Relaxed structures from a DFT study of interstitial H at the coincidence interface of tetragonal MoSi2(110) with Ru(0001)

They can include metastable forms and reference structures, such as a clean host or a free molecule. Learned potentials proposed many of the starting structures, and made any amorphous part.

A periodic cell (HMo42Ru76Si84), relaxed in r2SCAN with the first 40 atoms held:
203
Lattice="11.2827 3.9183 0 2.2264 11.755 0 -0.1415 0.4858 22.0889" pbc="T T T"
Ru 4.517 6.763 18.339
Ru 7.718 11.385 18.328
Ru 2.118 11.882 18.348
Ru 8.414 4.146 18.404
Ru 5.794 4.339 18.433
Ru 3.049 4.601 18.406
Ru 10.044 6.391 18.44
Ru 10.327 11.201 18.42
Ru 9.198 13.716 18.431
Ru 4.152 2.087 18.53
Ru 1.459 2.294 18.458
Ru 1.868 7.049 18.457
Ru 11.603 8.72 18.48
Ru 8.821 8.961 18.473
Ru 7.291 6.722 18.571
Ru 6.128 9.218 18.63
Ru 3.401 9.275 18.559
Ru 4.854 11.588 18.589
Ru 11.992 13.379 18.613
Si 0.218 2.161 20.59
Si 4.746 4.825 20.564
Si 9.343 4.796 20.554
Si 2.537 6.048 20.6
Si 4.74 10 20.601
Si 9.266 10.03 20.606
Si 9.257 12.56 20.561
Mo 2.497 3.477 20.746
Mo 4.809 7.426 20.72
Si 2.464 8.647 20.668
Si 7.117 8.63 20.689
Mo 2.495 11.251 20.725
Mo 6.958 11.342 20.727
Mo 11.532 11.267 20.733
Si 4.717 12.712 20.682
Si 4.84 2.19 20.785
Mo 7.038 3.479 20.784
Si 7.064 5.976 20.786
Mo 9.29 7.379 20.767
Si 11.446 14.008 20.783
Si 11.501 8.676 20.881
Si 3.798 6.259 0.836
Si 6.022 10.169 0.842
Si 3.754 11.461 0.848
Si 8.264 11.471 0.841
Si 1.527 2.33 0.871
Si 6.068 2.342 0.899
Si 3.784 3.635 0.86
Si 8.311 3.632 0.867
Mo 1.538 4.947 0.881
Mo 6.037 4.948 0.887
Mo 10.568 4.934 0.888
Si 8.312 6.248 0.883
Si 1.511 7.546 0.862
Si 10.525 7.54 0.917
Si 6.037 7.556 0.863
Mo 3.779 8.853 0.866
Mo 8.281 8.873 0.87
Si 10.549 10.17 0.858
Mo 6.008 12.784 0.874
Mo 10.536 12.759 0.878
Si 12.811 14.082 0.875
Si 0.396 1.665 3.13
Mo 2.661 2.983 3.137
Mo 7.181 2.981 3.139
Si 4.925 4.295 3.138
Si 9.45 4.293 3.133
Si 2.649 5.59 3.138
Si 7.158 5.588 3.13
Mo 4.91 6.9 3.134
Mo 9.425 6.902 3.142
Si 2.663 8.212 3.119
Si 7.173 8.217 3.121
Si 11.7 8.215 3.138
Si 4.892 9.506 3.121
Si 9.408 9.511 3.126
Mo 2.643 10.815 3.135
Mo 7.155 10.821 3.132
Mo 11.676 10.817 3.134
Si 4.903 12.13 3.132
Si 9.419 12.129 3.13
Si 7.134 13.425 3.135
Si 11.655 13.42 3.124
Si 1.547 2.336 5.406
Si 6.065 2.341 5.403
Si 3.775 3.63 5.407
Si 8.301 3.631 5.396
Mo 1.528 4.941 5.391
Mo 6.045 4.943 5.391
Mo 10.567 4.938 5.394
Si 8.313 6.249 5.397
Si 3.788 6.251 5.387
Si 1.514 7.547 5.388
Si 6.02 7.545 5.385
Si 10.548 7.542 5.401
Mo 3.777 8.859 5.389
Mo 8.297 8.858 5.38
Si 6.042 10.177 5.396
Si 10.565 10.173 5.393
Si 3.762 11.467 5.394
Si 8.271 11.468 5.392
Mo 6.022 12.782 5.392
Mo 10.54 12.779 5.386
Si 12.814 14.09 5.393
Mo 7.183 3.001 7.649
Mo 4.898 6.894 7.641
Si 7.197 8.221 7.601
Si 9.416 9.516 7.631
Mo 7.152 10.827 7.637
Mo 11.684 10.813 7.636
Si 11.652 13.417 7.628
Si 0.415 1.672 7.685
Mo 2.658 2.989 7.662
Si 4.926 4.295 7.668
Si 9.456 4.288 7.683
Si 2.639 5.583 7.691
Si 7.17 5.589 7.663
Mo 9.439 6.886 7.652
Si 2.653 8.207 7.669
Si 11.684 8.203 7.663
Si 4.91 9.511 7.655
Mo 2.658 10.813 7.655
Si 4.91 12.137 7.68
Si 9.411 12.13 7.659
Si 7.136 13.435 7.654
Si 6.066 7.564 9.722
Mo 8.302 8.878 9.815
Si 10.524 10.273 9.831
Mo 10.539 12.768 9.834
Si 8.359 13.992 9.84
Si 12.738 14.056 9.829
Mo 1.487 4.9 9.896
Mo 10.616 4.902 9.889
Mo 6.047 4.983 9.886
Si 10.46 7.616 9.927
Mo 3.799 8.848 9.877
Si 3.804 11.375 9.941
Mo 6.027 12.835 9.893
Si 1.551 2.326 10.02
Si 3.83 3.682 9.958
Si 8.326 6.197 9.991
Si 3.755 6.279 10.017
Si 6.073 10.187 10.023
Si 8.32 3.68 10.06
Si 1.548 7.503 10.063
Si 8.242 11.445 10.053
H 7.44 8.242 11.514
Ru 5.564 2.862 12.004
Ru 11.442 7.031 11.992
Ru 10.266 9.526 12.043
Ru 3.633 12.488 12.04
Ru 2.875 3.046 12.058
Ru 8.77 7.242 12.145
Ru 5.894 7.499 12.146
Ru 2.115 10.235 12.094
Ru 7.224 5.033 12.206
Ru 4.398 5.271 12.164
Ru 3.216 7.723 12.22
Ru 7.505 9.906 12.186
Ru 4.801 10.035 12.161
Ru 11.757 11.899 12.186
Ru 9.14 12.106 12.214
Ru 10.583 14.288 12.191
Ru 9.845 4.846 12.291
Ru 1.743 5.558 12.284
Ru 6.371 12.21 12.279
Ru 4.2 2.103 14.247
Ru 11.565 8.692 14.236
Ru 10.382 11.122 14.235
Ru 2.181 11.797 14.246
Ru 1.483 2.313 14.253
Ru 8.453 4.145 14.345
Ru 5.774 4.366 14.276
Ru 2.997 4.551 14.267
Ru 10.055 6.463 14.264
Ru 7.293 6.66 14.251
Ru 4.551 6.838 14.259
Ru 1.816 7.087 14.345
Ru 8.834 8.906 14.275
Ru 6.081 9.119 14.251
Ru 3.373 9.333 14.276
Ru 7.653 11.384 14.336
Ru 4.892 11.599 14.276
Ru 11.952 13.458 14.253
Ru 9.139 13.703 14.251
Ru 2.896 2.992 16.347
Ru 9.9 4.869 16.293
Ru 4.449 5.233 16.281
Ru 11.776 11.875 16.347
Ru 9.104 12.1 16.281
Ru 5.599 2.784 16.37
Ru 7.168 5.123 16.385
Ru 1.705 5.479 16.376
Ru 11.467 7.126 16.377
Ru 8.723 7.336 16.354
Ru 5.981 7.55 16.386
Ru 3.268 7.773 16.357
Ru 10.255 9.579 16.376
Ru 7.504 9.775 16.364
Ru 4.791 10.01 16.37
Ru 2.07 10.223 16.379
Ru 6.314 12.281 16.381
Ru 3.603 12.481 16.352
Ru 10.641 14.298 16.373

A periodic cell (HMo42Ru76Si84), relaxed in r2SCAN with the first 40 atoms held:
203
Lattice="11.2827 3.9183 0 2.2264 11.755 0 -0.1415 0.4858 22.0889" pbc="T T T"
Ru 4.517 6.763 18.339
Ru 7.718 11.385 18.328
Ru 2.118 11.882 18.348
Ru 8.414 4.146 18.404
Ru 5.794 4.339 18.433
Ru 3.049 4.601 18.406
Ru 10.044 6.391 18.44
Ru 10.327 11.201 18.42
Ru 9.198 13.716 18.431
Ru 4.152 2.087 18.53
Ru 1.459 2.294 18.458
Ru 1.868 7.049 18.457
Ru 11.603 8.72 18.48
Ru 8.821 8.961 18.473
Ru 7.291 6.722 18.571
Ru 6.128 9.218 18.63
Ru 3.401 9.275 18.559
Ru 4.854 11.588 18.589
Ru 11.992 13.379 18.613
Si 0.218 2.161 20.59
Si 4.746 4.825 20.564
Si 9.343 4.796 20.554
Si 2.537 6.048 20.6
Si 4.74 10 20.601
Si 9.266 10.03 20.606
Si 9.257 12.56 20.561
Mo 2.497 3.477 20.746
Mo 4.809 7.426 20.72
Si 2.464 8.647 20.668
Si 7.117 8.63 20.689
Mo 2.495 11.251 20.725
Mo 6.958 11.342 20.727
Mo 11.532 11.267 20.733
Si 4.717 12.712 20.682
Si 4.84 2.19 20.785
Mo 7.038 3.479 20.784
Si 7.064 5.976 20.786
Mo 9.29 7.379 20.767
Si 11.446 14.008 20.783
Si 11.501 8.676 20.881
Si 3.797 6.254 0.835
Si 6.021 10.165 0.842
Si 3.753 11.456 0.848
Si 8.263 11.466 0.842
Si 1.525 2.325 0.87
Si 6.067 2.337 0.898
Si 3.783 3.63 0.859
Si 8.31 3.627 0.867
Mo 1.537 4.943 0.881
Mo 6.036 4.943 0.887
Mo 10.567 4.929 0.888
Si 8.311 6.244 0.883
Si 1.509 7.542 0.862
Si 10.524 7.535 0.917
Si 6.036 7.552 0.863
Mo 3.778 8.848 0.867
Mo 8.28 8.868 0.871
Si 10.547 10.165 0.859
Mo 6.006 12.779 0.874
Mo 10.535 12.754 0.878
Si 12.81 14.077 0.875
Si 0.394 1.656 3.13
Mo 2.659 2.974 3.137
Mo 7.179 2.972 3.139
Si 4.923 4.286 3.136
Si 9.448 4.283 3.132
Si 2.647 5.581 3.138
Si 7.156 5.579 3.128
Mo 4.908 6.891 3.134
Mo 9.423 6.893 3.142
Si 2.661 8.203 3.12
Si 7.172 8.209 3.122
Si 11.697 8.206 3.137
Si 4.89 9.497 3.122
Si 9.406 9.502 3.127
Mo 2.641 10.806 3.135
Mo 7.152 10.812 3.133
Mo 11.673 10.808 3.135
Si 4.901 12.121 3.132
Si 9.417 12.119 3.13
Si 7.131 13.416 3.134
Si 11.654 13.41 3.124
Si 1.543 2.322 5.405
Si 6.063 2.326 5.401
Si 3.771 3.615 5.402
Si 8.299 3.617 5.394
Mo 1.525 4.929 5.391
Mo 6.043 4.93 5.388
Mo 10.564 4.926 5.394
Si 3.787 6.24 5.387
Si 8.311 6.236 5.395
Si 1.51 7.534 5.388
Si 6.018 7.532 5.386
Si 10.544 7.53 5.403
Mo 3.774 8.845 5.391
Mo 8.293 8.845 5.384
Si 6.039 10.164 5.398
Si 10.56 10.16 5.396
Si 3.759 11.453 5.396
Si 8.268 11.454 5.394
Mo 6.018 12.768 5.392
Mo 10.538 12.765 5.386
Si 12.811 14.077 5.393
Mo 7.181 2.979 7.64
Mo 4.895 6.877 7.649
Si 7.194 8.205 7.607
Si 9.404 9.496 7.644
Mo 7.148 10.809 7.641
Mo 11.678 10.797 7.639
Si 11.648 13.402 7.629
Si 0.411 1.656 7.686
Mo 2.653 2.973 7.659
Si 4.918 4.272 7.651
Si 9.455 4.272 7.683
Si 2.632 5.564 7.681
Si 7.175 5.569 7.657
Mo 9.436 6.871 7.652
Si 2.65 8.192 7.67
Si 11.678 8.187 7.662
Si 4.908 9.495 7.661
Mo 2.654 10.796 7.657
Si 4.905 12.12 7.683
Si 9.406 12.112 7.66
Si 7.131 13.416 7.652
Si 6.086 7.554 9.727
Mo 6.05 4.933 9.839
Si 10.51 10.249 9.829
Mo 10.534 12.749 9.834
Si 8.354 13.97 9.832
Si 12.734 14.038 9.835
Mo 1.478 4.889 9.894
Mo 10.615 4.888 9.89
Si 10.454 7.601 9.921
Mo 3.797 8.826 9.881
Mo 8.284 8.849 9.851
Si 3.799 11.356 9.947
Mo 6.02 12.817 9.893
Si 1.547 2.317 10.02
Si 3.829 3.659 9.953
Si 8.316 3.666 10.048
Si 8.318 6.191 10.015
Si 3.719 6.257 9.979
Si 6.072 10.153 10.035
Si 1.535 7.492 10.064
Si 8.231 11.43 10.067
H 5.884 5.933 11.52
Ru 5.572 2.857 11.995
Ru 11.432 7.037 11.985
Ru 3.641 12.497 12.035
Ru 2.874 3.042 12.066
Ru 4.347 5.274 12.135
Ru 10.262 9.533 12.056
Ru 2.119 10.247 12.094
Ru 7.278 5.026 12.211
Ru 8.74 7.3 12.15
Ru 5.947 7.619 12.159
Ru 3.221 7.734 12.222
Ru 7.519 9.867 12.182
Ru 4.814 10.053 12.166
Ru 11.767 11.907 12.191
Ru 9.143 12.111 12.215
Ru 10.592 14.286 12.189
Ru 9.849 4.868 12.291
Ru 1.736 5.568 12.282
Ru 6.386 12.216 12.279
Ru 4.205 2.111 14.246
Ru 7.301 6.674 14.25
Ru 11.566 8.697 14.237
Ru 10.386 11.13 14.237
Ru 2.184 11.806 14.245
Ru 9.142 13.708 14.249
Ru 1.48 2.317 14.252
Ru 8.463 4.145 14.349
Ru 5.776 4.372 14.279
Ru 2.996 4.558 14.266
Ru 10.051 6.476 14.26
Ru 4.564 6.849 14.251
Ru 1.823 7.091 14.346
Ru 8.835 8.912 14.272
Ru 6.092 9.141 14.259
Ru 3.375 9.341 14.274
Ru 7.657 11.382 14.333
Ru 4.897 11.61 14.276
Ru 11.958 13.464 14.255
Ru 2.897 2.996 16.348
Ru 9.902 4.874 16.293
Ru 4.45 5.239 16.279
Ru 11.78 11.879 16.347
Ru 9.104 12.104 16.28
Ru 5.601 2.788 16.367
Ru 7.17 5.125 16.387
Ru 1.708 5.482 16.376
Ru 11.466 7.129 16.376
Ru 8.723 7.341 16.353
Ru 5.984 7.558 16.388
Ru 3.273 7.775 16.354
Ru 10.258 9.583 16.378
Ru 7.509 9.778 16.365
Ru 4.79 10.018 16.373
Ru 2.072 10.227 16.38
Ru 6.318 12.286 16.381
Ru 3.603 12.485 16.352
Ru 10.643 14.299 16.375

A periodic cell (HMo42Ru76Si84), relaxed in r2SCAN with the first 40 atoms held:
203
Lattice="11.2827 3.9183 0 2.2264 11.755 0 -0.1415 0.4858 22.0889" pbc="T T T"
Ru 4.517 6.763 18.339
Ru 7.718 11.385 18.328
Ru 2.118 11.882 18.348
Ru 8.414 4.146 18.404
Ru 5.794 4.339 18.433
Ru 3.049 4.601 18.406
Ru 10.044 6.391 18.44
Ru 10.327 11.201 18.42
Ru 9.198 13.716 18.431
Ru 4.152 2.087 18.53
Ru 1.459 2.294 18.458
Ru 1.868 7.049 18.457
Ru 11.603 8.72 18.48
Ru 8.821 8.961 18.473
Ru 7.291 6.722 18.571
Ru 6.128 9.218 18.63
Ru 3.401 9.275 18.559
Ru 4.854 11.588 18.589
Ru 11.992 13.379 18.613
Si 0.218 2.161 20.59
Si 4.746 4.825 20.564
Si 9.343 4.796 20.554
Si 2.537 6.048 20.6
Si 4.74 10 20.601
Si 9.266 10.03 20.606
Si 9.257 12.56 20.561
Mo 2.497 3.477 20.746
Mo 4.809 7.426 20.72
Si 2.464 8.647 20.668
Si 7.117 8.63 20.689
Mo 2.495 11.251 20.725
Mo 6.958 11.342 20.727
Mo 11.532 11.267 20.733
Si 4.717 12.712 20.682
Si 4.84 2.19 20.785
Mo 7.038 3.479 20.784
Si 7.064 5.976 20.786
Mo 9.29 7.379 20.767
Si 11.446 14.008 20.783
Si 11.501 8.676 20.881
Si 3.792 6.261 0.836
Si 6.016 10.172 0.841
Si 3.748 11.463 0.848
Si 8.258 11.473 0.841
Si 1.52 2.332 0.87
Si 6.062 2.345 0.898
Si 3.778 3.637 0.86
Si 8.305 3.634 0.867
Mo 1.532 4.949 0.882
Mo 10.561 4.937 0.888
Mo 6.031 4.95 0.887
Si 8.306 6.251 0.883
Si 1.504 7.549 0.862
Si 10.519 7.542 0.917
Si 6.031 7.559 0.863
Mo 3.773 8.855 0.866
Mo 8.275 8.875 0.871
Si 10.542 10.172 0.858
Mo 6.001 12.786 0.874
Mo 10.53 12.761 0.878
Si 12.805 14.084 0.874
Si 0.384 1.67 3.131
Mo 2.649 2.988 3.137
Mo 7.169 2.987 3.139
Si 4.913 4.3 3.138
Si 9.438 4.298 3.133
Si 2.637 5.595 3.138
Si 7.146 5.593 3.13
Mo 4.898 6.905 3.134
Mo 9.413 6.907 3.143
Si 2.65 8.216 3.118
Si 7.162 8.222 3.122
Si 11.687 8.22 3.138
Si 4.88 9.511 3.119
Si 9.396 9.515 3.127
Mo 2.631 10.82 3.134
Mo 7.143 10.826 3.131
Mo 11.662 10.822 3.134
Si 4.891 12.135 3.131
Si 9.407 12.133 3.129
Si 7.122 13.431 3.134
Si 11.643 13.424 3.123
Si 1.529 2.344 5.405
Si 6.049 2.349 5.402
Si 3.758 3.637 5.407
Si 8.284 3.64 5.396
Mo 1.51 4.949 5.392
Mo 10.548 4.948 5.393
Mo 6.028 4.951 5.392
Si 3.772 6.259 5.387
Si 8.295 6.256 5.399
Si 10.529 7.55 5.404
Si 1.493 7.553 5.384
Si 6.003 7.552 5.387
Mo 3.759 8.865 5.386
Mo 8.278 8.865 5.383
Si 6.025 10.185 5.393
Si 10.544 10.179 5.396
Si 3.743 11.475 5.393
Si 8.254 11.475 5.391
Mo 6.005 12.789 5.39
Mo 10.521 12.786 5.386
Si 12.794 14.098 5.391
Mo 7.162 3.011 7.649
Mo 4.876 6.902 7.647
Si 2.623 8.214 7.649
Si 7.174 8.232 7.606
Si 4.887 9.527 7.647
Si 9.386 9.521 7.646
Mo 2.63 10.826 7.646
Mo 7.131 10.836 7.635
Mo 11.657 10.821 7.638
Si 7.113 13.443 7.65
Si 11.628 13.429 7.628
Si 0.393 1.683 7.684
Mo 2.636 2.999 7.661
Si 4.905 4.305 7.667
Si 9.433 4.3 7.685
Si 2.614 5.591 7.686
Si 7.149 5.6 7.669
Mo 9.416 6.898 7.657
Si 11.659 8.212 7.665
Si 4.887 12.147 7.677
Si 9.387 12.138 7.659
Si 6.064 7.578 9.727
Mo 3.751 8.874 9.827
Si 10.49 10.281 9.836
Mo 10.512 12.777 9.833
Si 8.331 14.005 9.83
Si 12.707 14.076 9.831
Mo 1.458 4.91 9.895
Mo 10.594 4.917 9.889
Mo 6.021 4.991 9.889
Si 10.434 7.622 9.936
Mo 8.259 8.879 9.854
Si 3.778 11.383 9.933
Mo 6.006 12.844 9.891
Si 1.533 2.334 10.019
Si 3.806 3.689 9.952
Si 8.292 6.221 10.015
Si 3.712 6.271 10.012
Si 1.521 7.518 10.042
Si 6.052 10.197 10.008
Si 8.295 3.695 10.066
Si 8.214 11.463 10.064
H 4.66 8.443 11.501
Ru 5.582 2.86 12.012
Ru 11.44 7.035 11.991
Ru 10.274 9.519 12.045
Ru 3.64 12.498 12.036
Ru 2.884 3.046 12.06
Ru 8.75 7.277 12.149
Ru 2.122 10.239 12.085
Ru 7.239 5.035 12.211
Ru 4.419 5.266 12.164
Ru 6.029 7.462 12.163
Ru 3.194 7.689 12.211
Ru 7.53 9.854 12.183
Ru 4.837 10.09 12.16
Ru 11.766 11.898 12.183
Ru 9.145 12.095 12.218
Ru 10.598 14.279 12.191
Ru 9.855 4.848 12.294
Ru 1.76 5.547 12.286
Ru 6.399 12.209 12.271
Ru 4.209 2.101 14.246
Ru 11.576 8.69 14.239
Ru 10.392 11.117 14.236
Ru 2.192 11.796 14.244
Ru 9.15 13.698 14.248
Ru 1.487 2.315 14.252
Ru 8.463 4.139 14.346
Ru 5.782 4.364 14.279
Ru 3.01 4.55 14.269
Ru 10.06 6.467 14.261
Ru 7.321 6.655 14.26
Ru 4.57 6.841 14.251
Ru 1.823 7.083 14.347
Ru 8.842 8.906 14.267
Ru 6.099 9.116 14.253
Ru 3.381 9.332 14.28
Ru 7.66 11.372 14.332
Ru 4.905 11.609 14.277
Ru 11.964 13.455 14.252
Ru 2.901 2.992 16.348
Ru 9.906 4.868 16.292
Ru 4.456 5.236 16.279
Ru 11.782 11.875 16.348
Ru 9.106 12.098 16.278
Ru 5.605 2.783 16.369
Ru 7.173 5.118 16.387
Ru 1.711 5.479 16.377
Ru 11.471 7.125 16.376
Ru 8.73 7.338 16.356
Ru 5.99 7.547 16.388
Ru 3.273 7.771 16.359
Ru 10.26 9.578 16.378
Ru 7.51 9.772 16.362
Ru 4.795 10.013 16.371
Ru 2.076 10.222 16.377
Ru 6.32 12.28 16.38
Ru 3.607 12.481 16.352
Ru 10.647 14.294 16.374

A periodic cell (HMo42Ru76Si84), relaxed in r2SCAN with the first 40 atoms held:
203
Lattice="11.2827 3.9183 0 2.2264 11.755 0 -0.1415 0.4858 22.0889" pbc="T T T"
Ru 4.517 6.763 18.339
Ru 7.718 11.385 18.328
Ru 2.118 11.882 18.348
Ru 8.414 4.146 18.404
Ru 5.794 4.339 18.433
Ru 3.049 4.601 18.406
Ru 10.044 6.391 18.44
Ru 10.327 11.201 18.42
Ru 9.198 13.716 18.431
Ru 4.152 2.087 18.53
Ru 1.459 2.294 18.458
Ru 1.868 7.049 18.457
Ru 11.603 8.72 18.48
Ru 8.821 8.961 18.473
Ru 7.291 6.722 18.571
Ru 6.128 9.218 18.63
Ru 3.401 9.275 18.559
Ru 4.854 11.588 18.589
Ru 11.992 13.379 18.613
Si 0.218 2.161 20.59
Si 4.746 4.825 20.564
Si 9.343 4.796 20.554
Si 2.537 6.048 20.6
Si 4.74 10 20.601
Si 9.266 10.03 20.606
Si 9.257 12.56 20.561
Mo 2.497 3.477 20.746
Mo 4.809 7.426 20.72
Si 2.464 8.647 20.668
Si 7.117 8.63 20.689
Mo 2.495 11.251 20.725
Mo 6.958 11.342 20.727
Mo 11.532 11.267 20.733
Si 4.717 12.712 20.682
Si 4.84 2.19 20.785
Mo 7.038 3.479 20.784
Si 7.064 5.976 20.786
Mo 9.29 7.379 20.767
Si 11.446 14.008 20.783
Si 11.501 8.676 20.881
Si 3.799 6.259 0.836
Si 6.024 10.17 0.842
Si 3.756 11.461 0.846
Si 8.265 11.471 0.841
Si 1.528 2.331 0.87
Si 6.07 2.343 0.898
Si 3.786 3.636 0.859
Si 8.312 3.632 0.866
Mo 1.539 4.948 0.881
Mo 6.039 4.948 0.887
Mo 10.57 4.935 0.888
Si 8.314 6.249 0.883
Si 1.512 7.547 0.862
Si 10.527 7.54 0.917
Si 6.039 7.557 0.863
Mo 3.781 8.853 0.866
Mo 8.283 8.874 0.871
Si 10.55 10.17 0.859
Mo 6.009 12.784 0.874
Mo 10.537 12.759 0.878
Si 12.813 14.082 0.873
Si 0.399 1.667 3.129
Mo 2.664 2.985 3.137
Mo 7.184 2.982 3.139
Si 4.928 4.297 3.139
Si 9.452 4.294 3.131
Si 2.652 5.591 3.138
Si 7.16 5.589 3.13
Mo 4.913 6.901 3.134
Mo 9.427 6.904 3.143
Si 2.666 8.212 3.119
Si 7.177 8.218 3.123
Si 11.702 8.216 3.139
Si 4.895 9.507 3.119
Si 9.41 9.512 3.128
Mo 2.646 10.816 3.132
Mo 7.158 10.822 3.131
Mo 11.678 10.818 3.135
Si 4.907 12.132 3.13
Si 9.421 12.129 3.129
Si 7.137 13.427 3.134
Si 11.658 13.42 3.121
Si 1.552 2.338 5.405
Si 6.069 2.342 5.402
Si 3.78 3.631 5.408
Si 8.304 3.634 5.393
Mo 1.532 4.943 5.393
Mo 6.049 4.945 5.392
Mo 10.57 4.941 5.391
Si 3.794 6.253 5.389
Si 8.316 6.251 5.399
Si 1.516 7.546 5.386
Si 6.025 7.547 5.389
Si 10.551 7.544 5.404
Mo 3.782 8.859 5.386
Mo 8.3 8.859 5.385
Si 6.048 10.178 5.396
Si 10.566 10.173 5.397
Si 3.77 11.47 5.383
Si 8.275 11.468 5.394
Mo 6.028 12.783 5.39
Mo 10.543 12.779 5.384
Si 12.819 14.092 5.384
Mo 7.19 3.003 7.647
Mo 4.905 6.897 7.648
Si 7.199 8.222 7.613
Si 9.414 9.514 7.648
Mo 2.671 10.819 7.631
Mo 7.159 10.828 7.64
Mo 11.689 10.814 7.64
Si 11.652 13.417 7.607
Si 0.421 1.676 7.682
Mo 2.664 2.991 7.662
Si 4.932 4.296 7.669
Si 9.462 4.294 7.675
Si 2.645 5.582 7.692
Si 7.176 5.592 7.67
Mo 9.443 6.889 7.656
Si 2.662 8.207 7.657
Si 11.688 8.205 7.664
Si 4.919 9.513 7.655
Si 4.919 12.14 7.676
Si 9.414 12.129 7.662
Si 7.143 13.437 7.654
Si 6.085 7.57 9.745
Si 12.789 14.077 9.746
Si 10.523 10.273 9.847
Mo 10.551 12.772 9.825
Si 8.373 13.994 9.842
Mo 1.492 4.899 9.897
Mo 10.623 4.899 9.884
Mo 6.051 4.98 9.885
Si 10.462 7.62 9.924
Mo 3.798 8.857 9.869
Mo 8.293 8.869 9.85
Si 3.82 11.383 9.935
Mo 6.034 12.835 9.89
Si 1.554 2.327 10.02
Si 3.836 3.678 9.962
Si 8.316 6.215 10.017
Si 3.766 6.284 10.015
Si 1.556 7.49 10.046
Si 6.076 10.171 10.038
Si 8.328 3.69 10.052
Si 8.236 11.444 10.056
H 11.89 13.448 11.477
Ru 5.556 2.858 11.999
Ru 11.429 7.029 11.987
Ru 3.634 12.49 12.045
Ru 2.866 3.044 12.061
Ru 5.946 7.523 12.144
Ru 10.256 9.523 12.061
Ru 2.154 10.261 12.06
Ru 7.222 5.044 12.209
Ru 4.4 5.277 12.156
Ru 8.721 7.282 12.153
Ru 3.226 7.723 12.21
Ru 7.51 9.848 12.181
Ru 4.815 10.026 12.168
Ru 11.756 11.826 12.196
Ru 9.123 12.094 12.216
Ru 10.515 14.326 12.208
Ru 9.832 4.864 12.283
Ru 1.745 5.556 12.285
Ru 6.375 12.194 12.272
Ru 4.196 2.097 14.244
Ru 7.291 6.664 14.248
Ru 4.559 6.843 14.247
Ru 11.565 8.689 14.24
Ru 6.084 9.115 14.249
Ru 10.37 11.117 14.248
Ru 2.172 11.8 14.24
Ru 1.478 2.313 14.251
Ru 8.45 4.151 14.349
Ru 5.769 4.364 14.277
Ru 2.998 4.552 14.264
Ru 10.045 6.468 14.258
Ru 1.824 7.083 14.348
Ru 8.827 8.903 14.274
Ru 3.366 9.331 14.27
Ru 7.647 11.371 14.332
Ru 4.891 11.597 14.274
Ru 11.946 13.453 14.266
Ru 9.122 13.694 14.265
Ru 2.894 2.991 16.346
Ru 9.898 4.871 16.296
Ru 4.448 5.236 16.279
Ru 11.778 11.87 16.348
Ru 9.096 12.097 16.286
Ru 3.599 12.479 16.348
Ru 5.593 2.784 16.371
Ru 7.165 5.122 16.386
Ru 1.707 5.478 16.375
Ru 11.464 7.125 16.375
Ru 8.72 7.336 16.355
Ru 5.981 7.55 16.386
Ru 3.269 7.773 16.359
Ru 10.254 9.576 16.379
Ru 7.501 9.772 16.364
Ru 4.786 10.009 16.37
Ru 2.07 10.225 16.377
Ru 6.311 12.278 16.381
Ru 10.638 14.299 16.374
